Relaxed point defects in MgZn3O4 (R3m)

Each is one defect in a periodic cell, named by the atoms that it adds and removes. Nearby atoms may have rearranged, and its site needn't be the most stable one. Unless it was free, the lattice is the bulk crystal's, which may come from another functional.

O in place of one Mg atom (Mg8O37Zn27, charge -3, atomic moments summing to 0.9 μB), relaxed in r2SCAN:
72
Lattice="-9.6699 0 0 -4.8349 8.3744 0 -1.6116 -0.9305 -10.4946" pbc="T T T"
Mg -12.758 1.715 -10.473
Mg -9.816 1.725 -10.466
Mg -4.849 4.618 -10.493
O -11.285 0.43 -9.754
O -8.042 4.645 -8.568
O -11.289 4.692 -8.558
O -12.903 7.468 -8.554
O -9.642 7.481 -8.621
O -6.425 1.854 -8.542
O -9.597 1.974 -8.467
O -3.305 1.969 -8.472
O -4.838 4.634 -8.516
Zn -9.788 0.035 -8.084
Zn -3.1 0.03 -8.088
Zn -9.642 5.63 -7.98
Zn -6.419 -0.019 -7.915
Zn -11.289 2.801 -7.924
Zn -7.996 2.814 -7.863
Zn -12.908 5.614 -7.896
Zn -4.87 2.806 -7.781
Zn -6.45 5.46 -7.788
O -6.441 7.312 -7.712
O -9.669 5.607 -6.02
O -9.618 0.047 -5.912
O -6.418 -0.036 -5.943
O -3.323 0.027 -5.919
O -11.302 2.791 -5.939
O -8.02 2.792 -5.898
O -12.901 5.576 -5.924
O -4.854 2.786 -5.812
O -6.452 5.461 -5.767
Zn -1.646 0.865 -5.401
Zn -9.672 3.752 -5.386
Zn -8.019 0.909 -5.32
Zn -11.267 6.481 -5.256
Zn -8.042 6.542 -5.325
Zn -14.545 6.561 -5.337
Zn -4.852 0.911 -5.182
Zn -12.88 3.727 -5.228
Zn -6.46 3.668 -5.088
O -9.674 3.776 -3.46
O -8.002 0.861 -3.358
O -1.66 0.863 -3.408
O -3.209 3.694 -3.257
O -11.268 6.441 -3.308
O -8.101 6.444 -3.343
O -4.828 6.472 -3.35
O -4.851 0.909 -3.208
O -6.46 3.673 -3.144
Zn -9.677 1.801 -2.925
Zn -3.179 1.823 -2.596
Zn -4.819 4.655 -2.598
Zn -12.913 7.397 -2.585
Zn -9.67 7.382 -2.603
Zn -6.447 7.391 -2.645
Zn -6.491 1.802 -2.521
Zn -11.227 4.582 -2.53
Zn -8.126 4.605 -2.533
O -9.672 2.424 -1.189
O -6.622 7.279 -0.782
O -12.718 7.276 -0.723
O -6.469 1.834 -0.567
O -3.2 1.842 -0.633
O -11.298 4.601 -0.574
O -8.059 4.612 -0.571
O -4.827 4.593 -0.63
O -9.676 7.432 -0.635
Mg -8.01 8.337 -0.087
Mg -4.826 2.746 -0.015
Mg -9.681 5.557 -0.029
Mg -6.433 5.558 -0.045
Mg -11.327 8.329 -0.026

O in place of one Zn atom (Mg9O37Zn26, charge -2), loosely relaxed in r2SCAN:
72
Lattice="-9.6699 0 0 -4.8349 8.3744 0 -1.6116 -0.9305 -10.4946" pbc="T T T"
Mg -4.97 -0.857 -10.483
O -8.186 6.573 -10.282
O -9.667 1.867 -8.587
O -6.45 1.856 -8.551
O -3.223 1.859 -8.602
O -8.051 4.579 -8.56
O -4.821 4.642 -8.603
O -11.274 4.657 -8.625
O -12.885 7.45 -8.577
O -6.388 7.466 -8.572
O -9.75 7.49 -8.485
Zn -6.456 5.59 -7.958
Zn -9.657 0.016 -7.897
Zn -3.21 -0.025 -7.942
Zn -11.281 2.805 -7.92
Zn -8.066 2.773 -7.857
Zn -4.823 2.792 -7.905
Zn -12.879 5.581 -7.919
Zn -9.644 5.586 -7.933
Zn -6.492 0.023 -7.811
O -3.225 0.006 -5.975
O -11.281 2.805 -5.973
O -12.877 5.574 -5.974
O -9.679 5.567 -5.971
O -6.442 5.571 -5.988
O -9.652 0.015 -5.946
O -6.461 0.01 -5.859
O -8.05 2.774 -5.893
O -4.829 2.79 -5.938
Zn -4.808 0.927 -5.253
Zn -9.678 3.726 -5.252
Zn -6.434 3.741 -5.258
Zn -8.037 6.523 -5.269
Zn -4.85 6.523 -5.267
Zn -8.08 0.925 -5.184
Zn -1.614 0.914 -5.249
Zn -12.878 3.731 -5.249
Zn -11.273 6.491 -5.25
O -1.613 1.108 -3.379
O -8.198 6.439 -3.399
O -4.677 6.426 -3.401
O -4.846 0.946 -3.287
O -9.652 3.715 -3.291
O -6.436 3.709 -3.293
O -3.235 3.721 -3.29
O -11.278 6.522 -3.288
O -8.039 0.936 -3.23
Zn -11.276 4.65 -2.676
Zn -8.03 4.712 -2.667
Zn -9.616 7.441 -2.665
Zn -9.705 1.826 -2.639
Zn -3.191 1.832 -2.648
Zn -6.434 1.873 -2.611
Zn -4.851 4.714 -2.632
Zn -12.942 7.421 -2.629
O -6.177 7.285 -1.277
O -11.271 4.643 -0.678
O -8.053 4.647 -0.672
O -9.7 7.454 -0.665
O -9.668 1.859 -0.645
O -6.448 1.865 -0.628
O -3.251 1.884 -0.647
O -4.819 4.63 -0.642
O -12.869 7.432 -0.638
Mg -11.284 2.783 -0.074
Mg -8.069 2.799 -0.056
Mg -12.882 5.57 -0.074
Mg -9.66 5.586 -0.093
Mg -6.435 5.592 -0.109
Mg -4.847 8.347 -0.118
Mg -6.465 0.001 -0.044
Mg -4.85 2.804 -0.023

O in place of one Zn atom (Mg9O37Zn26, charge -4), loosely relaxed in r2SCAN:
72
Lattice="-9.6699 0 0 -4.8349 8.3744 0 -1.6116 -0.9305 -10.4946" pbc="T T T"
Mg -6.451 1.877 -10.479
O -8.058 6.504 -9.425
O -11.267 4.663 -8.657
O -9.675 1.877 -8.582
O -3.233 1.857 -8.603
O -4.843 4.647 -8.6
O -12.878 7.427 -8.582
O -6.441 1.862 -8.52
O -8.059 4.325 -8.532
O -9.934 7.598 -8.534
O -6.19 7.597 -8.528
Zn -3.224 -0.153 -8.106
Zn -9.534 5.648 -8.097
Zn -6.586 5.653 -8.11
Zn -11.287 2.815 -7.965
Zn -12.876 5.564 -7.953
Zn -4.825 2.796 -7.907
Zn -9.54 0.072 -7.842
Zn -6.562 0.053 -7.768
Zn -8.071 2.656 -7.757
O -3.233 0.002 -6.068
O -9.699 5.56 -6.072
O -6.446 5.565 -6.067
O -11.279 2.827 -6.009
O -12.857 5.557 -5.998
O -9.611 0.019 -5.891
O -4.825 2.788 -5.925
O -6.467 0.011 -5.806
O -8.055 2.753 -5.798
Zn -1.63 0.912 -5.35
Zn -8.055 6.512 -5.395
Zn -4.78 0.91 -5.27
Zn -9.689 3.761 -5.258
Zn -6.432 3.768 -5.279
Zn -11.25 6.471 -5.254
Zn -4.861 6.491 -5.331
Zn -12.869 3.726 -5.234
Zn -8.066 0.915 -5.101
O -1.611 1.195 -3.498
O -8.273 6.375 -3.536
O -4.599 6.359 -3.478
O -4.832 0.938 -3.297
O -9.657 3.713 -3.285
O -6.431 3.708 -3.303
O -3.236 3.697 -3.274
O -11.274 6.527 -3.28
O -8.04 0.935 -3.164
Zn -11.283 4.651 -2.678
Zn -8.02 4.726 -2.66
Zn -9.562 7.429 -2.652
Zn -9.741 1.805 -2.605
Zn -3.159 1.78 -2.606
Zn -6.411 1.875 -2.602
Zn -4.853 4.71 -2.608
Zn -12.973 7.406 -2.603
O -6.477 7.491 -1.294
O -11.288 4.659 -0.675
O -8.046 4.669 -0.683
O -9.664 7.462 -0.677
O -9.677 1.871 -0.632
O -6.437 1.874 -0.624
O -3.24 1.87 -0.636
O -4.851 4.663 -0.637
O -12.91 7.447 -0.629
Mg -1.623 2.79 -0.062
Mg -9.659 5.599 -0.108
Mg -3.237 5.588 -0.059
Mg -6.455 5.812 -0.126
Mg -7.888 8.285 -0.098
Mg -5.033 8.281 -0.116
Mg -6.447 -0.001 -0.041
Mg -8.059 2.811 -0.04

O in place of one Zn atom (Mg9O37Zn26, charge -1, atomic moments summing to 0.9 μB), loosely relaxed in r2SCAN:
72
Lattice="-9.6699 0 0 -4.8349 8.3744 0 -1.6116 -0.9305 -10.4946" pbc="T T T"
Mg -5.01 -0.836 -10.451
O -9.66 1.871 -8.578
O -3.221 1.862 -8.59
O -8.048 4.614 -8.574
O -4.826 4.647 -8.588
O -11.271 4.658 -8.608
O -12.888 7.449 -8.574
O -6.418 7.454 -8.592
O -6.446 1.857 -8.549
O -9.711 7.467 -8.502
Zn -9.666 0.012 -7.903
Zn -3.205 -0.005 -7.92
Zn -11.276 2.802 -7.916
Zn -8.055 2.788 -7.857
Zn -4.822 2.795 -7.893
Zn -12.88 5.582 -7.916
Zn -9.648 5.576 -7.912
Zn -6.445 5.589 -7.925
Zn -6.479 0.015 -7.833
O -3.226 0.002 -5.954
O -11.278 2.8 -5.96
O -12.877 5.578 -5.963
O -6.445 5.58 -5.957
O -9.664 0.01 -5.947
O -6.452 0.006 -5.879
O -8.05 2.787 -5.893
O -4.826 2.794 -5.924
O -9.665 5.575 -5.946
Zn -4.816 0.934 -5.252
Zn -9.679 3.722 -5.252
Zn -6.432 3.736 -5.251
Zn -14.513 6.524 -5.266
Zn -11.276 6.498 -5.256
Zn -8.036 6.527 -5.252
Zn -8.076 0.926 -5.22
Zn -1.616 0.917 -5.246
Zn -12.875 3.731 -5.249
O -1.616 1.082 -3.358
O -8.196 6.441 -3.355
O -4.642 6.412 -3.391
O -8.041 0.94 -3.256
O -4.843 0.942 -3.281
O -9.657 3.715 -3.288
O -6.44 3.717 -3.282
O -3.224 3.712 -3.286
O -11.267 6.521 -3.289
Zn -11.279 4.65 -2.663
Zn -8.042 4.681 -2.653
Zn -9.699 1.827 -2.643
Zn -3.199 1.835 -2.629
Zn -6.437 1.873 -2.609
Zn -4.836 4.685 -2.628
Zn -12.916 7.439 -2.632
Zn -9.64 7.454 -2.642
O -6.127 7.235 -1.457
O -9.675 1.867 -0.655
O -11.281 4.65 -0.673
O -8.069 4.646 -0.669
O -9.711 7.453 -0.655
O -6.456 1.869 -0.629
O -3.252 1.888 -0.636
O -4.826 4.638 -0.639
O -12.885 7.436 -0.646
Mg -9.661 0.007 -0.102
Mg -11.287 2.793 -0.062
Mg -6.452 5.545 -0.084
Mg -12.889 5.576 -0.06
Mg -9.675 5.584 -0.076
O -6.576 7.497 -0.052
Mg -6.477 0.005 -0.04
Mg -8.076 2.798 -0.046
Mg -4.855 2.808 -0.02

O in place of one Zn atom (Mg9O37Zn26, charge -3, atomic moments summing to 0.9 μB), loosely relaxed in r2SCAN:
72
Lattice="-9.6699 0 0 -4.8349 8.3744 0 -1.6116 -0.9305 -10.4946" pbc="T T T"
O -8.061 6.505 -9.751
O -9.667 1.874 -8.578
O -3.227 1.864 -8.603
O -4.835 4.649 -8.603
O -11.275 4.657 -8.639
O -12.878 7.439 -8.578
O -6.447 1.859 -8.537
O -8.059 4.434 -8.496
O -6.274 7.546 -8.505
O -9.853 7.551 -8.499
Zn -3.227 -0.095 -8.062
Zn -9.583 5.631 -8.055
Zn -6.537 5.63 -8.065
Zn -9.582 0.051 -7.852
Zn -11.283 2.809 -7.932
Zn -4.826 2.799 -7.909
Zn -12.879 5.574 -7.93
Zn -6.525 0.04 -7.783
Zn -8.063 2.699 -7.782
O -3.236 0.005 -6.043
O -11.28 2.818 -5.981
O -12.87 5.569 -5.98
O -9.691 5.569 -6.044
O -6.449 5.568 -6.044
O -9.627 0.023 -5.902
O -4.831 2.792 -5.932
O -6.47 0.013 -5.82
O -8.057 2.758 -5.819
Zn -4.795 0.919 -5.267
Zn -1.633 0.91 -5.312
Zn -9.684 3.757 -5.26
Zn -6.438 3.761 -5.269
Zn -11.257 6.481 -5.259
Zn -8.048 6.519 -5.346
Zn -4.866 6.505 -5.311
Zn -12.878 3.73 -5.248
Zn -8.073 0.918 -5.115
O -8.228 6.412 -3.473
O -1.616 1.137 -3.441
O -4.661 6.405 -3.439
O -4.839 0.946 -3.294
O -9.657 3.716 -3.288
O -6.434 3.708 -3.296
O -3.235 3.712 -3.287
O -11.279 6.525 -3.288
O -8.044 0.936 -3.172
Zn -11.279 4.653 -2.679
Zn -8.026 4.719 -2.668
Zn -9.594 7.437 -2.668
Zn -9.732 1.822 -2.619
Zn -3.176 1.815 -2.629
Zn -6.421 1.875 -2.598
Zn -4.85 4.713 -2.63
Zn -12.958 7.407 -2.618
O -6.446 7.45 -1.329
O -11.282 4.651 -0.68
O -8.046 4.657 -0.68
O -9.659 7.452 -0.68
O -9.672 1.859 -0.635
O -6.438 1.865 -0.62
O -3.23 1.858 -0.645
O -4.839 4.646 -0.646
O -12.895 7.442 -0.634
Mg -11.285 2.788 -0.066
Mg -12.897 5.579 -0.065
Mg -9.66 5.588 -0.097
Mg -6.445 5.703 -0.119
Mg -7.95 8.313 -0.117
Mg -4.946 8.309 -0.121
Mg -8.061 2.8 -0.042
Mg -4.83 2.793 -0.007
Mg -11.273 8.366 -0.043

Mg in place of one O atom (Mg10O35Zn27, charge +2), relaxed in r2SCAN:
72
Lattice="-9.6699 0 0 -4.8349 8.3744 0 -1.6116 -0.9305 -10.4946" pbc="T T T"
Mg -6.452 1.859 -10.484
Mg -6.446 7.446 -10.459
Mg -8.054 4.662 -10.419
Mg -9.662 7.443 -10.421
O -3.217 2.009 -8.586
O -11.399 4.58 -8.568
O -4.704 4.584 -8.59
O -9.664 1.862 -8.515
O -6.448 1.861 -8.508
O -12.889 7.447 -8.517
O -8.051 4.751 -8.391
O -9.586 7.402 -8.394
O -6.515 7.405 -8.416
Zn -3.218 0.304 -7.904
Zn -9.929 5.436 -7.878
Zn -6.174 5.441 -7.902
Zn -9.649 0.013 -7.826
Zn -6.457 0.011 -7.828
Zn -11.244 2.772 -7.799
Zn -8.054 2.782 -7.829
Zn -4.861 2.778 -7.818
Zn -12.89 5.623 -7.805
Zn -8.042 6.523 -7.061
O -3.221 -0.143 -5.858
O -9.673 -0.004 -5.868
O -6.443 0.003 -5.876
O -8.053 2.793 -5.876
O -4.841 2.785 -5.859
O -9.553 5.65 -5.856
O -6.561 5.654 -5.858
O -11.279 2.786 -5.84
O -12.892 5.584 -5.845
Zn -8.055 0.934 -5.191
Zn -4.849 0.92 -5.177
Zn -1.597 0.916 -5.171
Zn -9.643 3.713 -5.185
Zn -6.46 3.715 -5.177
Zn -3.231 3.717 -5.167
Zn -11.277 6.541 -5.187
Zn -4.835 6.531 -5.173
Mg -8.06 6.511 -4.674
O -8.06 0.928 -3.236
O -4.82 0.878 -3.22
O -1.628 0.876 -3.207
O -9.621 3.749 -3.228
O -3.246 3.704 -3.208
O -6.48 3.759 -3.222
O -11.238 6.54 -3.228
O -4.888 6.52 -3.209
Zn -9.665 1.858 -2.573
Zn -6.447 1.862 -2.582
Zn -11.278 4.652 -2.633
Zn -12.899 7.448 -2.576
Zn -3.231 1.839 -2.526
Zn -4.854 4.65 -2.527
Zn -8.051 4.774 -2.513
Zn -9.57 7.385 -2.515
Zn -6.548 7.381 -2.493
O -11.279 4.656 -0.68
O -3.222 1.847 -0.551
O -9.669 1.855 -0.59
O -6.442 1.865 -0.613
O -8.045 4.669 -0.555
O -4.847 4.662 -0.552
O -9.652 7.447 -0.557
O -12.901 7.451 -0.592
O -6.45 7.444 -0.54
Mg -11.278 2.822 -0.064
Mg -12.866 5.573 -0.067
Mg -6.449 0.009 -0.005
Mg -8.052 2.788 -0.004
Mg -9.701 5.565 -0.037

Mg in place of one O atom (Mg10O35Zn27, charge +4), loosely relaxed in r2SCAN:
72
Lattice="-9.6699 0 0 -4.8349 8.3744 0 -1.6116 -0.9305 -10.4946" pbc="T T T"
Mg -8.074 -0.93 -10.486
Mg -9.676 1.835 -10.482
Mg -11.297 4.638 -10.491
Mg -6.445 7.42 -9.972
O -9.699 1.834 -8.501
O -3.188 1.838 -8.54
O -6.44 1.869 -8.524
O -11.303 4.642 -8.523
O -8.024 4.691 -8.54
O -4.844 4.704 -8.544
O -12.943 7.436 -8.506
O -9.628 7.456 -8.542
Zn -6.448 0.013 -7.865
Zn -8.049 2.793 -7.861
Zn -4.821 2.804 -7.885
Zn -9.694 5.572 -7.914
Zn -11.284 2.819 -7.801
Zn -12.873 5.572 -7.804
Zn -9.284 0.229 -7.576
Zn -3.606 0.238 -7.613
Zn -6.431 5.14 -7.602
O -9.668 5.589 -5.977
O -6.464 0.02 -5.886
O -8.054 2.769 -5.882
O -4.836 2.794 -5.921
O -3.213 0.011 -5.786
O -11.287 2.771 -5.842
O -12.917 5.592 -5.847
O -6.43 5.589 -5.776
O -9.665 0.008 -5.749
Zn -9.671 3.759 -5.323
Zn -11.256 6.503 -5.323
Zn -8.114 6.483 -5.261
Zn -4.883 0.974 -5.16
Zn -6.437 3.661 -5.158
Zn -3.231 3.722 -5.223
Zn -8.015 0.955 -5.097
Zn -1.608 0.96 -5.129
Zn -14.474 6.512 -5.123
O -11.14 6.441 -3.351
O -3.23 3.716 -3.257
O -9.662 3.889 -3.347
O -8.205 6.426 -3.299
O -4.844 0.939 -3.219
O -6.443 3.708 -3.217
O -8.16 0.873 -3.091
O -1.501 0.867 -3.095
O -4.83 6.646 -3.092
Zn -9.668 2.165 -2.75
Zn -12.62 7.295 -2.707
Zn -6.701 7.291 -2.743
Zn -3.228 1.877 -2.558
Zn -11.309 4.641 -2.587
Zn -4.823 4.646 -2.566
Zn -6.438 1.865 -2.514
Zn -8.032 4.629 -2.531
Zn -9.677 7.477 -2.534
Mg -9.674 0.015 -1.801
O -9.666 1.682 -0.576
O -6.455 1.851 -0.573
O -3.219 1.859 -0.611
O -11.287 4.641 -0.631
O -8.061 4.641 -0.581
O -4.831 4.653 -0.615
O -9.674 7.44 -0.583
O -13.035 7.523 -0.597
O -6.298 7.521 -0.593
Mg -3.207 0.011 -0.028
Mg -4.833 2.79 -0.01
Mg -1.609 2.769 -0.026
Mg -6.427 5.581 -0.026
Mg -3.233 5.58 -0.029

Mg in place of one O atom (Mg10O35Zn27, charge +3, atomic moments summing to 0.5 μB), loosely relaxed in r2SCAN:
72
Lattice="-9.6699 0 0 -4.8349 8.3744 0 -1.6116 -0.9305 -10.4946" pbc="T T T"
Mg -8.082 -0.914 -10.453
Mg -9.667 1.832 -10.451
Mg -6.459 1.854 -10.49
Mg -8.054 4.652 -10.409
Mg -9.669 7.448 -10.41
Mg -6.436 7.45 -10.399
O -3.215 2 -8.601
O -11.397 4.582 -8.584
O -4.71 4.589 -8.603
O -9.662 1.851 -8.491
O -6.452 1.859 -8.52
O -12.898 7.455 -8.493
O -8.053 4.751 -8.386
O -9.587 7.4 -8.388
O -6.514 7.405 -8.382
Zn -3.22 0.309 -7.888
Zn -4.858 2.779 -7.854
Zn -9.933 5.435 -7.881
Zn -6.171 5.436 -7.887
Zn -9.649 0.013 -7.777
Zn -6.455 0.017 -7.827
Zn -11.25 2.775 -7.818
Zn -8.048 2.781 -7.829
Zn -12.889 5.617 -7.824
Zn -8.048 6.517 -7.06
O -6.44 0.009 -5.874
O -11.281 2.788 -5.858
O -8.048 2.793 -5.875
O -4.83 2.793 -5.893
O -12.893 5.583 -5.863
O -3.213 -0.148 -5.836
O -9.669 0 -5.827
O -9.545 5.655 -5.84
O -6.562 5.663 -5.835
Zn -11.265 0.931 -5.181
Zn -8.045 0.939 -5.191
Zn -4.839 0.935 -5.232
Zn -9.648 3.71 -5.231
Zn -6.443 3.715 -5.233
Zn -3.228 3.72 -5.189
Zn -14.491 6.527 -5.183
Zn -11.281 6.539 -5.231
Mg -8.058 6.51 -4.676
O -4.814 0.914 -3.26
O -9.643 3.735 -3.26
O -6.449 3.746 -3.262
O -11.255 6.529 -3.259
O -8.06 0.93 -3.226
O -1.636 0.907 -3.211
O -3.248 3.708 -3.23
O -4.867 6.503 -3.213
Zn -9.663 1.855 -2.56
Zn -6.446 1.861 -2.588
Zn -11.296 4.645 -2.647
Zn -12.895 7.453 -2.563
Zn -3.235 1.871 -2.526
Zn -8.044 4.457 -2.453
Zn -4.833 4.638 -2.526
Zn -9.825 7.549 -2.455
Zn -6.288 7.535 -2.412
O -11.281 4.653 -0.701
O -9.669 1.845 -0.587
O -3.229 1.842 -0.564
O -6.452 1.859 -0.626
O -8.049 4.651 -0.553
O -4.856 4.658 -0.565
O -12.907 7.453 -0.59
O -9.667 7.452 -0.554
O -6.447 7.445 -0.515
Mg -11.285 2.819 -0.07
Mg -12.871 5.567 -0.073
Mg -9.709 5.56 -0.045

Zn in place of one O atom (Mg9O35Zn28, charge +2), relaxed in r2SCAN:
72
Lattice="-9.6699 0 0 -4.8349 8.3744 0 -1.6116 -0.9305 -10.4946" pbc="T T T"
O -9.658 1.91 -8.571
O -3.222 1.907 -8.591
O -8.097 4.624 -8.573
O -4.793 4.625 -8.59
O -11.285 4.652 -8.567
O -12.846 7.431 -8.568
O -9.708 7.426 -8.569
O -6.444 1.862 -8.537
Zn -6.439 0.014 -7.86
Zn -9.422 0.145 -7.943
Zn -3.463 0.146 -7.947
Zn -11.28 2.815 -7.887
Zn -8.043 2.788 -7.859
Zn -4.833 2.787 -7.872
Zn -6.442 5.272 -7.939
Zn -12.874 5.573 -7.885
Zn -9.692 5.57 -7.884
Zn -6.437 7.44 -6.977
O -9.726 -0.033 -5.901
O -6.443 0.009 -5.901
O -3.155 -0.038 -5.912
O -11.279 2.804 -5.924
O -8.051 2.791 -5.901
O -4.833 2.793 -5.913
O -12.881 5.579 -5.922
O -9.683 5.575 -5.921
O -6.445 5.66 -5.91
Zn -8.038 0.944 -5.21
Zn -4.836 0.943 -5.233
Zn -12.888 3.726 -5.247
Zn -9.667 3.723 -5.246
Zn -6.438 3.714 -5.23
Zn -11.279 6.519 -5.247
Zn -11.277 1.061 -5.109
Zn -14.388 6.454 -5.108
Zn -8.172 6.45 -5.111
O -8.06 0.93 -3.262
O -4.833 0.925 -3.288
O -9.67 3.714 -3.288
O -6.45 3.725 -3.286
O -3.228 3.72 -3.288
O -11.289 6.519 -3.289
O -1.612 0.934 -3.202
O -8.063 6.51 -3.207
O -4.832 6.511 -3.201
Zn -9.652 1.879 -2.589
Zn -6.435 1.867 -2.599
Zn -3.25 1.875 -2.59
Zn -8.065 4.627 -2.591
Zn -4.837 4.624 -2.59
Zn -11.278 4.656 -2.634
Zn -6.452 7.442 -2.577
Zn -12.87 7.452 -2.588
Zn -9.695 7.451 -2.591
O -11.278 4.655 -0.671
O -9.668 1.854 -0.607
O -6.448 1.859 -0.631
O -3.232 1.859 -0.627
O -4.841 4.646 -0.626
O -8.069 4.65 -0.639
O -12.897 7.448 -0.606
O -9.677 7.437 -0.64
O -6.444 7.445 -0.593
Mg -9.671 -0.002 -0.105
Mg -11.289 2.807 -0.069
Mg -12.883 5.567 -0.068
Mg -6.462 5.567 -0.051
Mg -6.434 -0.004 -0.046
Mg -8.055 2.804 -0.047
Mg -4.839 2.788 -0.017
Mg -9.678 5.578 -0.04
Mg -8.079 8.368 -0.049

Zn in place of one O atom (Mg9O35Zn28, charge +4), loosely relaxed in r2SCAN:
72
Lattice="-9.6699 0 0 -4.8349 8.3744 0 -1.6116 -0.9305 -10.4946" pbc="T T T"
O -9.685 1.889 -8.568
O -3.205 1.886 -8.591
O -11.288 4.65 -8.606
O -8.092 4.656 -8.578
O -4.802 4.656 -8.591
O -12.877 7.42 -8.567
O -9.685 7.414 -8.577
O -6.445 1.863 -8.542
Zn -6.438 0 -7.908
Zn -11.284 2.841 -7.912
Zn -8.056 2.801 -7.91
Zn -4.823 2.799 -7.919
Zn -12.853 5.562 -7.911
Zn -9.716 5.559 -7.917
Zn -9.193 0.278 -7.786
Zn -3.68 0.267 -7.817
Zn -6.444 5.056 -7.82
Zn -6.43 7.448 -6.62
O -11.284 2.816 -5.956
O -4.838 2.79 -5.953
O -12.872 5.566 -5.955
O -9.708 5.558 -5.967
O -9.721 -0.032 -5.919
O -6.442 0.009 -5.939
O -3.158 -0.035 -5.945
O -8.049 2.788 -5.941
O -6.438 5.651 -5.945
Zn -9.666 3.721 -5.26
Zn -11.28 6.517 -5.261
Zn -7.967 0.983 -5.169
Zn -4.903 0.983 -5.181
Zn -6.438 3.639 -5.183
Zn -3.224 3.721 -5.25
Zn -8.27 6.392 -5.084
Zn -11.279 1.172 -5.031
Zn -14.292 6.395 -5.029
O -8.066 0.925 -3.257
O -4.826 0.928 -3.276
O -9.669 3.733 -3.319
O -6.444 3.728 -3.277
O -3.233 3.715 -3.304
O -11.27 6.507 -3.32
O -1.605 0.931 -3.172
O -8.075 6.5 -3.229
O -4.83 6.517 -3.171
Zn -9.641 1.931 -2.601
Zn -6.436 1.866 -2.577
Zn -3.253 1.89 -2.553
Zn -8.069 4.62 -2.584
Zn -4.825 4.612 -2.555
Zn -11.284 4.651 -2.636
Zn -12.817 7.434 -2.6
Zn -6.487 7.42 -2.603
Zn -9.702 7.45 -2.584
O -11.283 4.65 -0.68
O -9.665 1.875 -0.628
O -6.451 1.857 -0.629
O -3.23 1.858 -0.608
O -8.063 4.644 -0.645
O -4.84 4.647 -0.61
O -12.879 7.44 -0.627
O -9.678 7.442 -0.645
O -6.463 7.433 -0.624
Mg -9.674 -0.003 -0.415
Mg -6.436 -0.003 -0.054
Mg -11.287 2.806 -0.083
Mg -8.055 2.799 -0.055
Mg -12.881 5.569 -0.083
Mg -9.679 5.576 -0.081
Mg -6.462 5.569 -0.068
Mg -8.076 8.365 -0.067
Mg -4.841 2.786 -0.032

Zn in place of one O atom (Mg9O35Zn28, charge +3, atomic moments summing to 0.7 μB), relaxed in r2SCAN:
72
Lattice="-9.6699 0 0 -4.8349 8.3744 0 -1.6116 -0.9305 -10.4946" pbc="T T T"
O -9.669 1.903 -8.566
O -3.211 1.902 -8.592
O -11.286 4.65 -8.584
O -8.089 4.637 -8.574
O -4.793 4.642 -8.592
O -12.857 7.424 -8.565
O -9.699 7.422 -8.572
O -6.443 1.863 -8.541
Zn -6.438 0.011 -7.872
Zn -3.595 0.224 -7.862
Zn -11.28 2.83 -7.89
Zn -8.045 2.794 -7.873
Zn -4.829 2.795 -7.899
Zn -6.438 5.149 -7.862
Zn -12.86 5.567 -7.889
Zn -9.702 5.564 -7.906
Zn -9.288 0.222 -7.843
Zn -6.445 7.444 -6.887
O -9.74 -0.041 -5.913
O -6.451 0.007 -5.911
O -3.154 -0.038 -5.927
O -11.281 2.806 -5.933
O -8.054 2.783 -5.912
O -4.837 2.791 -5.935
O -12.88 5.575 -5.931
O -9.689 5.57 -5.947
O -6.443 5.664 -5.927
Zn -9.669 3.725 -5.25
Zn -11.277 6.513 -5.25
Zn -8.016 0.956 -5.177
Zn -4.875 0.961 -5.202
Zn -12.891 3.723 -5.246
Zn -6.442 3.676 -5.204
Zn -11.28 1.094 -5.086
Zn -14.36 6.436 -5.085
Zn -8.206 6.432 -5.109
O -4.831 0.925 -3.279
O -9.669 3.721 -3.3
O -6.448 3.726 -3.28
O -3.228 3.718 -3.294
O -11.281 6.513 -3.301
O -8.065 0.925 -3.25
O -1.61 0.932 -3.196
O -8.067 6.506 -3.223
O -4.832 6.512 -3.196
Zn -9.654 1.9 -2.594
Zn -6.437 1.866 -2.587
Zn -3.249 1.881 -2.578
Zn -8.068 4.627 -2.59
Zn -4.83 4.62 -2.579
Zn -11.279 4.654 -2.633
Zn -12.851 7.438 -2.593
Zn -9.696 7.447 -2.589
Zn -6.467 7.432 -2.594
O -11.278 4.654 -0.673
O -9.664 1.867 -0.615
O -6.448 1.859 -0.628
O -3.228 1.859 -0.621
O -8.063 4.648 -0.643
O -4.838 4.647 -0.622
O -12.884 7.445 -0.614
O -9.675 7.44 -0.642
O -6.453 7.439 -0.611
Mg -9.671 -0.002 -0.264
Mg -11.287 2.809 -0.077
Mg -12.88 5.568 -0.077
Mg -9.675 5.578 -0.058
Mg -6.459 5.568 -0.059
Mg -8.076 8.368 -0.058
Mg -6.431 -0.004 -0.048
Mg -8.052 2.804 -0.049
Mg -4.837 2.788 -0.027
